Relaxed crystal structures

Na3SbO4 (P2/c), relaxed in r2SCAN+rVV10:
{"group": "P2/c", "cell": {"a": 5.741, "b": 6.535, "c": 5.409, "beta": 109.46}, "sites": [["Na", "2e", 0, 0.1007, 0.25], ["Na", "2e", 0, 0.625, 0.25], ["Na", "2f", 0.5, 0.8849, 0.25], ["Sb", "2f", 0.5, 0.3678, 0.25], ["O", "4g", 0.2718, 0.1655, 0.0395], ["O", "4g", 0.3023, 0.4027, 0.501]]}

Rb3SbSe4 (Pnma), relaxed in r2SCAN+rVV10:
{"group": "Pnma", "cell": {"a": 9.85, "b": 11.433, "c": 10.134}, "sites": [["Rb", "4c", 0.1382, 0.25, 0.0884], ["Rb", "8d", 0.0587, 0.5441, 0.3028], ["Sb", "4c", 0.2213, 0.25, 0.5221], ["Se", "4c", -0.0046, 0.25, 0.4099], ["Se", "4c", 0.1847, 0.25, 0.764], ["Se", "8d", 0.1521, 0.5698, 0.9639]]}

Sb(N3)Cl4 (P21/c), relaxed in r2SCAN+rVV10:
{"group": "P2_1/c", "cell": {"a": 8.079, "b": 9.099, "c": 12.117, "beta": 126.16}, "sites": [["Sb", "4e", 0.0803, 0.1901, 0.519], ["N", "4e", 0.0907, -0.0088, 0.6299], ["N", "4e", 0.251, -0.0359, 0.7437], ["N", "4e", 0.3943, -0.0582, 0.8488], ["Cl", "4e", -0.0087, 0.6481, 0.6533], ["Cl", "4e", 0.2771, 0.1738, 0.2196], ["Cl", "4e", 0.2238, 0.7582, 0.0107], ["Cl", "4e", 0.3776, 0.1034, 0.5473]]}

Li3SbO4 (P2/c), relaxed in r2SCAN+rVV10:
{"group": "P2/c", "cell": {"a": 5.087, "b": 6.055, "c": 5.098, "beta": 108.5}, "sites": [["Li", "2e", 0, 0.0716, 0.25], ["Li", "2e", 0, 0.6472, 0.25], ["Li", "2f", 0.5, 0.8884, 0.25], ["Sb", "2f", 0.5, 0.355, 0.25], ["O", "4g", 0.2546, 0.1377, 0.0216], ["O", "4g", 0.2748, 0.3972, 0.5063]]}
